Relaxed structures: I4/mmm Ba2ZrO4(001) on Fm-3m NaF(100)

5 cells of Ba2ZrO4(001) on 8 of NaF(100), with [120] along [001]; the film is strained by −2.8% and −2.8% in the plane and +2.2% along its normal. The learned potential PET-MAD placed the film on the substrate, for up to three pairs of terminations. DFT then relaxed up to 6 Å on each side of the interface, with the rest of the substrate held and the rest of the film rigid, and the same atoms of each slab alone.

The interface (30 Ba, 64 F, 64 Na, 60 O and 15 Zr atoms), relaxed in r2SCAN+rVV10:
233
Lattice="6.4288 6.4288 0 -6.4288 6.4288 0 0 0 50.4" pbc="T T F"
F -3.212 3.213 6.878
F 0.002 3.213 6.878
Na -1.607 4.819 6.915
Na 1.608 4.819 6.915
F -6.427 6.427 6.878
F -3.212 6.427 6.878
F 0.002 6.427 6.878
F 3.216 6.427 6.878
Na -4.821 8.033 6.915
Na -1.607 8.033 6.915
Na 1.608 8.033 6.915
Na 4.822 8.033 6.915
F -3.212 9.641 6.878
F 0.002 9.641 6.878
Na -1.607 11.248 6.915
Na 1.608 11.248 6.915
F -1.6 1.611 9.195
Na -3.209 3.217 9.189
Na 0.006 3.217 9.189
F -4.814 4.825 9.195
F -1.6 4.825 9.195
F 1.615 4.825 9.195
Na -6.423 6.432 9.189
Na -3.209 6.432 9.189
Na 0.006 6.432 9.189
Na 3.22 6.432 9.189
F -4.814 8.04 9.195
F -1.6 8.04 9.195
F 1.615 8.04 9.195
Na -3.209 9.646 9.189
Na 0.006 9.646 9.189
F -1.6 11.254 9.195
F 0 0 11.483
Na -1.607 1.607 11.483
Na 1.607 1.607 11.483
F -3.214 3.214 11.483
F 0 3.214 11.483
F 3.214 3.214 11.483
Na -4.822 4.822 11.483
Na -1.607 4.822 11.483
Na 1.607 4.822 11.483
Na 4.822 4.822 11.483
F -3.214 6.429 11.483
F 0 6.429 11.483
F 3.214 6.429 11.483
Na -1.607 8.036 11.483
Na 1.607 8.036 11.483
F 0 9.643 11.483
Na 0 0 13.756
F -1.607 1.607 13.756
F 1.607 1.607 13.756
Na -3.214 3.214 13.756
Na 0 3.214 13.756
Na 3.214 3.214 13.756
F -4.822 4.822 13.756
F -1.607 4.822 13.756
F 1.607 4.822 13.756
F 4.822 4.822 13.756
Na -3.214 6.429 13.756
Na 0 6.429 13.756
Na 3.214 6.429 13.756
F -1.607 8.036 13.756
F 1.607 8.036 13.756
Na 0 9.643 13.756
F 0 0 16.029
Na -1.607 1.607 16.029
Na 1.607 1.607 16.029
F -3.214 3.214 16.029
F 0 3.214 16.029
F 3.214 3.214 16.029
Na -4.822 4.822 16.029
Na -1.607 4.822 16.029
Na 1.607 4.822 16.029
Na 4.822 4.822 16.029
F -3.214 6.429 16.029
F 0 6.429 16.029
F 3.214 6.429 16.029
Na -1.607 8.036 16.029
Na 1.607 8.036 16.029
F 0 9.643 16.029
F 1.584 1.616 18.291
Na -3.194 3.206 18.317
Na -0.02 3.226 18.332
Na 3.195 3.215 18.335
F -4.806 4.814 18.272
F -1.603 4.84 18.322
Na -3.208 6.451 18.276
F 1.624 8.031 18.349
F 4.819 8.023 18.324
F -1.6 8.055 18.326
Na 0.012 9.636 18.322
F -1.619 11.227 18.327
Na -0.014 12.839 18.279
F 1.593 4.824 18.361
Na 0.006 6.445 18.352
Na 3.211 6.411 18.352
Na 1.533 1.627 20.537
Na -4.767 4.809 20.491
F -3.209 6.492 20.499
F -0.021 12.798 20.505
F -3.153 3.204 20.61
Na -1.594 4.893 20.625
Na 4.814 7.98 20.631
Na -1.585 8.089 20.639
F 0.053 9.641 20.623
Na -1.643 11.183 20.639
F -0.065 3.237 20.654
F 3.153 3.2 20.664
Na 1.564 4.841 20.725
F 3.221 6.378 20.706
F 0.007 6.483 20.704
Na 1.663 8.011 20.691
F -4.653 4.868 22.679
Na -3.279 6.594 22.667
Na 0.026 12.672 22.677
F 1.394 1.539 22.767
Na -3.062 3.271 22.873
Na 0.209 9.715 22.906
Na 2.997 3.089 23.021
Na -0.177 3.211 22.977
F -1.669 5.03 22.965
F 4.87 7.875 22.971
F 1.768 8.091 23.05
F -1.656 8.166 22.967
F -1.548 11.08 22.973
F 1.486 4.791 23.076
Na 3.307 6.25 23.231
Na -0.037 6.629 23.224
O -1.455 3.286 25.608
O 3.582 5.904 25.625
O -0.161 7.081 25.624
O -3.999 8.6 25.586
O 0.991 10.847 25.588
Ba -0.282 0.799 25.673
Ba -2.69 5.786 25.679
Ba 2.311 8.4 25.748
Ba -1.506 9.727 25.668
Ba 1.108 4.594 25.774
O -4.707 6.502 27.557
O 0.43 2.623 27.728
Zr -1.496 3.285 27.747
O -3.419 3.946 27.687
O -0.858 5.213 27.749
O -2.14 7.766 27.696
O 4.291 7.791 27.729
Zr -4.058 8.425 27.675
Zr 1.067 11.008 27.664
O -0.853 11.665 27.705
O 3.015 3.933 27.795
Zr 3.649 5.861 27.751
O 1.717 6.502 27.799
Zr -0.214 7.145 27.755
O 0.429 9.068 27.783
Ba -0.191 0.705 29.779
Ba 1.081 4.559 29.792
Ba -2.803 5.866 29.78
Ba 2.356 8.446 29.79
Ba -1.494 9.718 29.779
O -1.505 3.284 29.889
O 3.671 5.876 29.905
O -0.237 7.137 29.905
O -4.068 8.378 29.863
O 1.09 11.049 29.859
O -0.209 0.713 32.435
O 1.077 4.57 32.435
O -2.781 5.856 32.435
O 2.362 8.428 32.435
O -1.495 9.713 32.435
Ba -1.497 3.286 32.541
Ba 3.646 5.857 32.541
Ba -0.211 7.143 32.541
Ba -4.068 8.429 32.541
Ba 1.075 11 32.541
Zr -0.21 0.714 34.585
O 0.431 2.643 34.584
O -3.426 3.929 34.584
O 3.003 3.923 34.587
Zr 1.075 4.571 34.585
O -0.855 5.209 34.587
Zr -2.782 5.856 34.585
O -4.712 6.495 34.587
O 1.717 6.5 34.584
O -2.14 7.786 34.584
O 4.289 7.78 34.587
Zr 2.361 8.428 34.585
O 0.431 9.066 34.587
Zr -1.496 9.714 34.585
O -0.855 11.643 34.584
Ba -1.497 3.287 36.63
Ba 3.646 5.858 36.63
Ba -0.211 7.144 36.63
Ba -4.069 8.43 36.63
Ba 1.075 11.001 36.63
O -0.21 0.714 36.736
O 1.076 4.571 36.736
O -2.781 5.857 36.736
O 2.362 8.429 36.736
O -1.495 9.714 36.736
O -1.497 3.291 39.273
O 3.646 5.863 39.273
O -0.211 7.149 39.273
O -4.068 8.434 39.273
O 1.075 11.006 39.273
Ba -0.214 0.717 39.384
Ba 1.072 4.574 39.384
Ba -2.786 5.86 39.384
Ba 2.357 8.431 39.384
Ba -1.5 9.717 39.384
O 0.425 2.635 41.446
Zr -1.5 3.288 41.446
O -3.432 3.921 41.446
O 2.993 3.933 41.443
O -0.864 5.219 41.443
Zr 3.643 5.86 41.446
O -4.721 6.505 41.443
O 1.711 6.492 41.446
Zr -0.214 7.146 41.446
O -2.147 7.778 41.446
O 4.279 7.79 41.443
Zr -4.072 8.431 41.446
O 0.422 9.076 41.443
Zr 1.071 11.003 41.446
O -0.861 11.635 41.446
Ba -0.21 0.721 43.467
O -1.497 3.288 43.545
Ba 1.075 4.578 43.467
Ba -2.782 5.864 43.467
O 3.646 5.859 43.545
O -0.211 7.145 43.545
O -4.069 8.431 43.545
Ba 2.361 8.435 43.467
Ba -1.496 9.721 43.467
O 1.074 11.002 43.545

The strained slab of I4/mmm Ba2ZrO4(001) alone (30 Ba, 60 O and 15 Zr atoms), relaxed in r2SCAN+rVV10:
105
Lattice="6.4288 6.4288 0 -6.4288 6.4288 0 0 0 32" pbc="T T F"
O -1.498 3.284 7.033
O 3.645 5.855 7.033
O -0.213 7.141 7.033
O -4.07 8.427 7.033
O 1.073 10.998 7.033
Ba -0.216 0.718 7.114
Ba 1.07 4.575 7.114
Ba -2.787 5.861 7.114
Ba 2.356 8.432 7.114
Ba -1.502 9.718 7.114
O 0.428 2.639 9.135
Zr -1.5 3.286 9.134
O -3.43 3.925 9.135
O 3.001 3.928 9.136
O -0.857 5.213 9.136
Zr 3.643 5.857 9.134
O -4.714 6.499 9.136
O 1.713 6.496 9.135
Zr -0.215 7.143 9.134
O -2.144 7.782 9.135
O 4.286 7.785 9.136
Zr -4.072 8.429 9.134
O 0.429 9.071 9.136
Zr 1.071 11.001 9.134
O -0.858 11.639 9.135
Ba -0.214 0.714 11.2
Ba 1.071 4.572 11.2
Ba -2.786 5.857 11.2
Ba 2.357 8.429 11.2
Ba -1.5 9.715 11.2
O -1.499 3.285 11.302
O 3.644 5.857 11.302
O -0.213 7.143 11.302
O -4.071 8.428 11.302
O 1.072 11 11.302
O -0.212 0.712 13.85
O 1.074 4.569 13.85
O -2.784 5.855 13.85
O 2.359 8.426 13.85
O -1.498 9.712 13.85
Ba -1.5 3.284 13.955
Ba 3.643 5.856 13.955
Ba -0.214 7.142 13.955
Ba -4.071 8.427 13.955
Ba 1.072 10.999 13.955
Zr -0.213 0.712 16
O 0.428 2.642 15.999
O -3.429 3.927 15.999
O 3 3.922 16.002
Zr 1.073 4.569 16
O -0.857 5.207 16.002
Zr -2.785 5.855 16
O -4.715 6.493 16.002
O 1.714 6.499 15.999
O -2.143 7.785 15.999
O 4.286 7.779 16.002
Zr 2.358 8.427 16
O 0.428 9.065 16.002
Zr -1.499 9.712 16
O -0.857 11.642 15.999
Ba -1.5 3.285 18.045
Ba 3.643 5.857 18.045
Ba -0.214 7.142 18.045
Ba -4.071 8.428 18.045
Ba 1.072 11 18.045
O -0.212 0.713 18.151
O 1.073 4.57 18.151
O -2.784 5.856 18.151
O 2.359 8.427 18.151
O -1.498 9.713 18.151
O -1.5 3.29 20.687
O 3.643 5.861 20.687
O -0.214 7.147 20.687
O -4.071 8.433 20.687
O 1.072 11.005 20.687
Ba -0.217 0.715 20.798
Ba 1.069 4.572 20.798
Ba -2.788 5.858 20.798
Ba 2.355 8.43 20.798
Ba -1.503 9.716 20.798
O 0.422 2.633 22.861
Zr -1.503 3.287 22.861
O -3.435 3.919 22.861
O 2.99 3.932 22.857
O -0.867 5.217 22.857
Zr 3.64 5.858 22.861
O -4.724 6.503 22.857
O 1.708 6.49 22.861
Zr -0.217 7.144 22.861
O -2.149 7.776 22.861
O 4.276 7.789 22.857
Zr -4.074 8.43 22.861
O 0.419 9.075 22.857
Zr 1.069 11.001 22.861
O -0.864 11.633 22.861
Ba -0.213 0.719 24.881
Ba 1.072 4.576 24.881
Ba -2.785 5.862 24.881
Ba 2.358 8.434 24.881
Ba -1.499 9.719 24.881
O -1.5 3.286 24.959
O 3.643 5.858 24.959
O -0.214 7.144 24.959
O -4.072 8.429 24.959
O 1.071 11.001 24.959
